Relaxed structures: Im-3m V(110) on Im-3 IrSb3(110)

9 cells of V(110) on 1 of IrSb3(110), with [1-1-5] along [1-1-1]; the film is strained by +4.0% and +4.0% in the plane and −6.4% along its normal. The learned potential PET-MAD placed the film on the substrate, for up to three pairs of terminations. DFT then relaxed up to 6 Å on each side of the interface, with the rest of the substrate held and the rest of the film rigid, and the same atoms of each slab alone.

The interface (Ir16Sb48V54), relaxed in r2SCAN+rVV10:
118
Lattice="8.0458 0 0 -2.682 7.5857 0 0 0 50.4" pbc="T T F"
Ir 3.998 0.118 6.828
Sb 2.631 2.128 7.45
Sb 4.612 4.264 7.515
Sb 0.064 5.656 7.608
Sb 5.437 0.147 8.845
Sb 6.89 2.585 8.806
Ir 1.307 1.918 9.739
Sb -1.616 6.848 9.657
Sb 1.706 4.518 9.785
Ir 4.064 5.663 9.758
Sb 3.611 1.348 10.842
Sb 5.259 3.674 10.915
Sb 0.048 5.654 11.815
Sb 0.039 1.798 12.061
Sb 3.682 6.95 12.061
Ir 4.023 0 13.068
Ir -1.341 3.793 13.068
Sb 1.682 0.636 14.074
Sb 5.325 5.788 14.074
Sb 5.325 1.924 14.292
Sb 0.039 3.919 15.298
Sb 1.682 6.243 15.298
Sb 3.682 3.086 16.305
Sb 7.046 0.707 16.4
Ir 1.341 1.896 16.352
Ir 4.023 5.689 16.352
Sb -1.682 5.136 17.406
Sb -0.039 7.46 17.406
Sb 5.403 1.869 18.412
Sb 1 3.157 18.63
Sb 2.721 5.591 18.63
Ir 4.023 0 19.637
Ir -1.341 3.793 19.637
Sb 2.643 1.995 20.643
Sb 4.364 4.429 20.643
Sb -0.039 5.717 20.861
Sb 5.403 0.126 21.868
Sb 7.046 2.45 21.868
Ir 1.341 1.896 22.922
Ir 4.023 5.689 22.922
Sb -1.682 6.879 22.874
Sb 1.682 4.5 22.969
Sb 3.682 1.343 23.975
Sb 5.325 3.667 23.975
Sb 0.039 5.662 24.982
Sb 0.039 1.798 25.2
Sb 3.682 6.95 25.2
Ir 4.023 0 26.206
Ir -1.341 3.793 26.206
Sb 1.673 0.607 27.243
Sb 5.331 5.793 27.186
Sb 5.321 1.926 27.413
Sb 0.07 3.901 28.415
Sb 1.653 6.261 28.481
Sb 3.598 3.124 29.326
Ir 4.03 5.702 29.431
Sb 6.995 0.736 29.537
Ir 1.326 1.862 29.516
Sb -1.656 5.077 30.466
Sb -0.15 7.449 30.933
Sb 5.075 1.848 31.535
Sb 3.095 5.817 31.817
Sb 1.212 2.978 31.868
Ir 6.716 3.65 32.638
V 1.371 7.483 33.476
V -0.775 5.847 33.732
V 1.187 0.688 33.796
V 3.095 2.343 33.776
V 4.818 4.269 33.874
V 6.078 1.519 34.045
V 2.084 4.872 33.966
V 4.359 6.774 33.955
V 0.313 3.043 34.325
V 2.582 0.249 35.697
V 4.579 1.949 35.76
V 6.556 3.69 35.827
V 0.689 5.36 35.768
V 5.832 6.207 35.768
V 2.801 7.041 35.757
V 7.65 1.1 35.92
V 3.719 4.552 35.875
V 1.796 2.753 35.965
V 1.352 7.438 37.746
V 1.082 0.677 37.827
V 6.095 1.549 37.825
V 3.194 2.376 37.806
V 0.125 3.224 37.794
V 5.259 4.088 37.818
V 2.24 4.937 37.793
V -0.714 5.746 37.768
V 4.351 6.622 37.825
V 2.567 0.298 39.752
V 7.633 1.141 39.752
V 4.653 1.984 39.752
V 1.673 2.826 39.752
V 6.739 3.669 39.752
V 3.759 4.512 39.752
V 0.779 5.355 39.752
V 5.845 6.198 39.752
V 2.865 7.041 39.752
V 1.074 0.724 41.777
V 6.139 1.567 41.777
V 3.159 2.41 41.777
V 0.179 3.252 41.777
V 5.245 4.095 41.777
V 2.265 4.938 41.777
V -0.714 5.781 41.777
V 4.351 6.624 41.777
V 1.372 7.467 41.777
V 2.558 0.307 43.609
V 7.624 1.15 43.609
V 4.644 1.993 43.609
V 1.664 2.835 43.609
V 6.73 3.678 43.609
V 3.75 4.521 43.609
V 0.77 5.364 43.609
V 5.836 6.207 43.609
V 2.856 7.05 43.609

The strained slab of Im-3m V(110) alone (V54), relaxed in r2SCAN+rVV10:
54
Lattice="8.0458 0 0 -2.682 7.5857 0 0 0 23.04" pbc="T T F"
V 1.024 0.679 6.737
V 6.09 1.522 6.737
V 3.11 2.365 6.737
V 0.13 3.207 6.737
V 5.196 4.05 6.737
V 2.216 4.893 6.737
V -0.764 5.736 6.737
V 4.302 6.579 6.737
V 1.322 7.422 6.737
V 2.514 0.257 8.575
V 7.58 1.1 8.575
V 4.6 1.943 8.575
V 1.62 2.786 8.575
V 6.686 3.629 8.575
V 3.706 4.471 8.575
V 0.726 5.314 8.575
V 5.792 6.157 8.575
V 2.812 7 8.575
V 1.024 0.679 10.569
V 6.09 1.522 10.569
V 3.11 2.365 10.569
V 0.13 3.208 10.569
V 5.196 4.051 10.569
V 2.216 4.894 10.569
V -0.764 5.736 10.569
V 4.302 6.579 10.569
V 1.322 7.422 10.569
V 2.513 0.259 12.499
V 7.579 1.102 12.499
V 4.599 1.945 12.499
V 1.619 2.788 12.499
V 6.685 3.631 12.499
V 3.705 4.473 12.499
V 0.725 5.316 12.499
V 5.791 6.159 12.499
V 2.811 7.002 12.499
V 1.02 0.685 14.524
V 6.086 1.528 14.524
V 3.106 2.371 14.524
V 0.126 3.214 14.524
V 5.192 4.057 14.524
V 2.212 4.899 14.524
V -0.768 5.742 14.524
V 4.298 6.585 14.524
V 1.318 7.428 14.524
V 2.504 0.268 16.356
V 7.57 1.111 16.356
V 4.59 1.954 16.356
V 1.61 2.797 16.356
V 6.676 3.64 16.356
V 3.696 4.482 16.356
V 0.716 5.325 16.356
V 5.782 6.168 16.356
V 2.802 7.011 16.356
